Relaxed structures from a DFT study of Ta at the Σ13 (510)[001] symmetric tilt grain boundary in bcc Mo

They can include metastable forms and reference structures, such as a clean host or a free molecule. Learned potentials proposed many of the starting structures, and made any amorphous part.

A slab (Mo125Ta), relaxed in r2SCAN with the first 18 atoms held:
126
Lattice="4.7262 8.0329 0 -4.7262 8.0329 0 0 0 38.15" pbc="T T F"
Mo -0.001 0.581 16.855
Mo -1.576 8.614 16.855
Mo 1.574 8.614 16.855
Mo -0.001 3.778 17.191
Mo -1.576 11.811 17.191
Mo 1.574 11.811 17.191
Mo -3.152 6.834 18.464
Mo -0.001 6.834 18.464
Mo 3.15 6.834 18.464
Mo -3.152 9.975 18.459
Mo -0.001 9.975 18.459
Mo 3.15 9.975 18.459
Mo -0.001 3.777 19.731
Mo -1.576 11.81 19.731
Mo 1.574 11.81 19.731
Mo -0.001 0.579 20.065
Mo -1.576 8.612 20.065
Mo 1.574 8.612 20.065
Mo -1.576 4.219 6.504
Mo 1.575 4.22 6.505
Mo -0.001 12.252 6.504
Mo -1.575 7.397 7.107
Mo 1.575 7.396 7.107
Mo -0.001 15.43 7.107
Mo 0 2.528 7.526
Mo -1.576 10.561 7.526
Mo 1.575 10.561 7.526
Mo -3.151 5.579 8.118
Mo 0 5.579 8.118
Mo 3.15 5.579 8.118
Mo -3.151 8.633 8.733
Mo -0.001 8.633 8.733
Mo 3.15 8.633 8.733
Mo -1.576 3.691 9.406
Mo 1.575 3.691 9.406
Mo 0 11.723 9.406
Mo -1.576 6.794 10.053
Mo 1.575 6.794 10.053
Mo 0 14.827 10.053
Mo 0 1.84 10.615
Mo -1.576 9.873 10.615
Mo 1.575 9.873 10.615
Mo 0 4.947 11.225
Mo -1.576 12.98 11.225
Mo 1.575 12.98 11.225
Mo -3.151 8.028 11.87
Mo -0.001 8.028 11.869
Mo 3.15 8.028 11.87
Mo -1.576 3.087 12.463
Mo 1.575 3.087 12.463
Mo -0.001 11.12 12.463
Mo -1.576 6.18 13.139
Mo 1.575 6.18 13.139
Mo -0.001 14.213 13.139
Mo -0.001 1.227 13.718
Mo -1.576 9.26 13.718
Mo 1.575 9.26 13.718
Mo -0.001 4.349 14.279
Mo -1.576 12.382 14.279
Mo 1.575 12.382 14.279
Mo -3.151 7.412 15.007
Mo -0.001 7.412 15.007
Mo 3.15 7.412 15.007
Mo -3.152 10.495 15.478
Mo -0.001 10.495 15.478
Mo 3.15 10.495 15.478
Mo -1.576 5.632 16.268
Mo 1.575 5.631 16.268
Mo -0.001 13.665 16.268
Mo -1.576 5.63 20.658
Mo 1.575 5.63 20.658
Mo -0.001 13.663 20.657
Mo -3.152 10.499 21.438
Mo -0.001 10.499 21.438
Mo 3.15 10.499 21.438
Mo -3.151 7.411 21.91
Mo -0.001 7.412 21.912
Mo 3.149 7.411 21.91
Mo -0.001 4.348 22.639
Mo -1.577 12.381 22.641
Mo 1.576 12.382 22.641
Mo -0.001 1.227 23.2
Mo -1.577 9.26 23.199
Mo 1.575 9.26 23.199
Mo -1.577 6.185 23.799
Mo 1.575 6.185 23.799
Mo -0.001 14.217 23.797
Mo -1.575 3.096 24.466
Mo 1.574 3.096 24.466
Mo -0.001 11.132 24.466
Mo -3.151 8.029 25.032
Mo -0.001 8.03 25.039
Mo 3.15 8.029 25.032
Mo -0.001 4.945 25.679
Mo -1.577 12.983 25.682
Mo 1.575 12.983 25.682
Mo 0 1.851 26.305
Mo -1.576 9.891 26.301
Mo 1.574 9.891 26.301
Mo -1.574 6.804 26.917
Mo 1.573 6.804 26.917
Mo -0.001 14.827 26.914
Mo -1.579 3.711 27.539
Mo 1.578 3.711 27.54
Mo -0.001 11.735 27.545
Mo -3.141 8.64 28.102
Mo 3.14 8.639 28.102
Mo -0.001 8.656 28.114
Mo -0.001 5.547 28.747
Mo -3.15 5.549 28.75
Mo 3.149 5.549 28.75
Mo -1.576 10.49 29.439
Mo 1.575 10.491 29.438
Ta 0 2.467 29.453
Mo -1.569 7.433 30.033
Mo 1.567 7.433 30.032
Mo 0 15.47 30.03
Mo 0 12.421 30.625
Mo -1.588 4.418 30.654
Mo 1.586 4.417 30.653
Mo -3.103 9.146 31.101
Mo 3.102 9.14 31.103
Mo 0.005 9.379 31.055
Mo -3.169 6.095 31.662
Mo 0 6.07 31.669
Mo 3.167 6.098 31.661

A slab (Mo125Ta), relaxed in r2SCAN with the first 18 atoms held:
126
Lattice="4.7262 8.0329 0 -4.7262 8.0329 0 0 0 38.15" pbc="T T F"
Mo -0.001 0.581 16.855
Mo -1.576 8.614 16.855
Mo 1.574 8.614 16.855
Mo -0.001 3.778 17.191
Mo -1.576 11.811 17.191
Mo 1.574 11.811 17.191
Mo -3.152 6.834 18.464
Mo -0.001 6.834 18.464
Mo 3.15 6.834 18.464
Mo -3.152 9.975 18.459
Mo -0.001 9.975 18.459
Mo 3.15 9.975 18.459
Mo -0.001 3.777 19.731
Mo -1.576 11.81 19.731
Mo 1.574 11.81 19.731
Mo -0.001 0.579 20.065
Mo -1.576 8.612 20.065
Mo 1.574 8.612 20.065
Mo -1.576 4.218 6.505
Mo 1.575 4.218 6.505
Mo -0.001 12.251 6.505
Mo -1.576 7.395 7.108
Mo 1.575 7.395 7.108
Mo -0.001 15.428 7.108
Mo -0.001 2.527 7.527
Mo -1.576 10.559 7.527
Mo 1.575 10.56 7.527
Mo -3.151 5.578 8.118
Mo -0.001 5.578 8.119
Mo 3.15 5.578 8.118
Mo -3.152 8.632 8.733
Mo -0.001 8.632 8.734
Mo 3.15 8.632 8.733
Mo -1.576 3.69 9.407
Mo 1.575 3.69 9.407
Mo -0.001 11.723 9.407
Mo -1.576 6.794 10.054
Mo 1.575 6.794 10.054
Mo -0.001 14.827 10.054
Mo -0.001 1.839 10.616
Mo -1.576 9.872 10.616
Mo 1.575 9.872 10.616
Mo -0.001 4.946 11.226
Mo -1.576 12.979 11.226
Mo 1.575 12.979 11.226
Mo -3.152 8.028 11.87
Mo -0.001 8.028 11.87
Mo 3.15 8.028 11.87
Mo -1.576 3.087 12.464
Mo 1.575 3.087 12.464
Mo -0.001 11.12 12.464
Mo -1.576 6.18 13.14
Mo 1.575 6.18 13.14
Mo -0.001 14.213 13.14
Mo -0.001 1.227 13.719
Mo -1.576 9.26 13.719
Mo 1.575 9.26 13.719
Mo -0.001 4.349 14.279
Mo -1.576 12.382 14.279
Mo 1.575 12.382 14.279
Mo -3.152 7.412 15.007
Mo -0.001 7.412 15.007
Mo 3.15 7.412 15.007
Mo -3.152 10.495 15.479
Mo -0.001 10.495 15.478
Mo 3.15 10.495 15.478
Mo -1.576 5.632 16.269
Mo 1.575 5.632 16.269
Mo -0.001 13.665 16.269
Mo -1.576 5.63 20.656
Mo 1.574 5.63 20.657
Mo -0.001 13.663 20.656
Mo -3.152 10.498 21.435
Mo -0.001 10.498 21.438
Mo 3.15 10.498 21.438
Mo -3.152 7.411 21.911
Mo -0.001 7.411 21.91
Mo 3.15 7.411 21.91
Mo -0.001 4.351 22.641
Mo -1.577 12.383 22.641
Mo 1.575 12.381 22.639
Mo -0.001 1.227 23.198
Mo -1.576 9.26 23.198
Mo 1.575 9.261 23.197
Mo -1.577 6.185 23.796
Mo 1.575 6.185 23.795
Mo 0 14.219 23.796
Mo -1.576 3.098 24.466
Mo 1.575 3.097 24.456
Mo -0.001 11.131 24.466
Mo -3.152 8.031 25.04
Mo 0 8.03 25.038
Mo 3.149 8.03 25.038
Mo 0.002 4.949 25.682
Mo -1.579 12.982 25.682
Mo 1.575 12.986 25.679
Mo -0.003 1.853 26.299
Mo -1.574 9.886 26.299
Mo 1.575 9.892 26.296
Mo -1.573 6.794 26.913
Mo 1.575 6.809 26.917
Mo -0.004 14.827 26.913
Mo -1.579 3.706 27.544
Mo 1.575 3.708 27.526
Mo 0.002 11.739 27.544
Mo -3.151 8.647 28.119
Mo -0.002 8.661 28.114
Mo 3.151 8.661 28.114
Mo 0.006 5.539 28.747
Mo 3.144 5.539 28.747
Mo -3.151 5.547 28.755
Mo -0.002 2.464 29.411
Mo -1.575 10.497 29.411
Mo 1.575 10.489 29.444
Mo -1.559 7.423 30.02
Mo -0.018 15.456 30.02
Ta 1.575 7.422 30.067
Mo -1.555 4.37 30.622
Mo -0.022 12.403 30.622
Mo 1.575 4.387 30.663
Mo -3.152 9.046 31.12
Mo -0.148 9.394 31.074
Mo 3.298 9.395 31.074
Mo -3.151 6.225 31.644
Mo -0.055 5.988 31.696
Mo 3.205 5.988 31.696

A slab (Mo125Ta), relaxed in r2SCAN with the first 18 atoms held:
126
Lattice="4.7262 8.0329 0 -4.7262 8.0329 0 0 0 38.15" pbc="T T F"
Mo -0.001 0.581 16.855
Mo -1.576 8.614 16.855
Mo 1.574 8.614 16.855
Mo -0.001 3.778 17.191
Mo -1.576 11.811 17.191
Mo 1.574 11.811 17.191
Mo -3.152 6.834 18.464
Mo -0.001 6.834 18.464
Mo 3.15 6.834 18.464
Mo -3.152 9.975 18.459
Mo -0.001 9.975 18.459
Mo 3.15 9.975 18.459
Mo -0.001 3.777 19.731
Mo -1.576 11.81 19.731
Mo 1.574 11.81 19.731
Mo -0.001 0.579 20.065
Mo -1.576 8.612 20.065
Mo 1.574 8.612 20.065
Mo -1.577 4.217 6.505
Mo 1.574 4.219 6.506
Mo -0.001 12.251 6.505
Mo -1.575 7.397 7.108
Mo 1.574 7.392 7.108
Mo -0.003 15.429 7.108
Mo -0.001 2.526 7.527
Mo -1.576 10.559 7.527
Mo 1.574 10.559 7.527
Mo -3.152 5.577 8.118
Mo -0.001 5.577 8.119
Mo 3.15 5.577 8.119
Mo -3.152 8.632 8.734
Mo -0.001 8.632 8.734
Mo 3.15 8.632 8.734
Mo -1.577 3.689 9.407
Mo 1.574 3.689 9.407
Mo -0.001 11.722 9.407
Mo -1.577 6.793 10.054
Mo 1.574 6.793 10.054
Mo -0.001 14.826 10.054
Mo -0.001 1.839 10.616
Mo -1.577 9.872 10.616
Mo 1.574 9.872 10.616
Mo -0.001 4.946 11.226
Mo -1.577 12.979 11.226
Mo 1.574 12.979 11.226
Mo -3.152 8.028 11.87
Mo -0.001 8.028 11.87
Mo 3.15 8.028 11.87
Mo -1.577 3.087 12.464
Mo 1.574 3.087 12.464
Mo -0.001 11.12 12.464
Mo -1.577 6.179 13.14
Mo 1.574 6.18 13.141
Mo -0.001 14.212 13.14
Mo -0.001 1.227 13.719
Mo -1.577 9.26 13.719
Mo 1.574 9.26 13.719
Mo -0.001 4.349 14.28
Mo -1.577 12.382 14.28
Mo 1.574 12.382 14.28
Mo -3.152 7.411 15.007
Mo -0.001 7.411 15.007
Mo 3.15 7.411 15.007
Mo -3.152 10.495 15.478
Mo -0.001 10.495 15.478
Mo 3.15 10.495 15.478
Mo -1.576 5.632 16.269
Mo 1.574 5.631 16.269
Mo -0.001 13.665 16.269
Mo -1.576 5.63 20.657
Mo 1.574 5.63 20.658
Mo -0.001 13.663 20.658
Mo -3.152 10.499 21.435
Mo -0.001 10.499 21.438
Mo 3.15 10.499 21.438
Mo -3.152 7.412 21.911
Mo -0.001 7.411 21.909
Mo 3.149 7.411 21.909
Mo -0.001 4.35 22.641
Mo -1.577 12.383 22.641
Mo 1.574 12.383 22.638
Mo 0 1.228 23.199
Mo -1.578 9.261 23.199
Mo 1.574 9.261 23.199
Mo -1.577 6.186 23.796
Mo 1.574 6.185 23.798
Mo -0.001 14.219 23.796
Mo -1.575 3.098 24.468
Mo 1.574 3.096 24.46
Mo -0.002 11.131 24.468
Mo -3.152 8.034 25.043
Mo -0.002 8.031 25.034
Mo 3.151 8.031 25.034
Mo -0.003 4.951 25.681
Mo -1.575 12.984 25.682
Mo 1.574 12.985 25.677
Mo -0.001 1.855 26.295
Mo -1.577 9.888 26.295
Mo 1.574 9.892 26.303
Mo -1.577 6.796 26.909
Mo 1.574 6.804 26.916
Mo -0.001 14.83 26.909
Mo 1.574 3.704 27.536
Mo -1.578 3.699 27.55
Mo 0 11.732 27.55
Mo -3.152 8.655 28.14
Mo -0.001 8.652 28.104
Mo 3.15 8.652 28.104
Mo -3.152 5.543 28.744
Mo -0.003 5.56 28.745
Mo 3.151 5.56 28.745
Mo -0.011 2.474 29.414
Mo -1.567 10.508 29.413
Mo 1.575 10.487 29.445
Mo -1.566 7.418 30.015
Mo 1.575 7.433 30.041
Mo -0.012 15.452 30.016
Mo -1.571 4.391 30.639
Mo 1.574 4.385 30.621
Mo -0.007 12.424 30.64
Mo -0.041 9.252 31.044
Mo 3.187 9.258 31.043
Ta -3.149 9.277 31.171
Mo -3.152 6.11 31.643
Mo 0.003 6.067 31.654
Mo 3.146 6.066 31.654
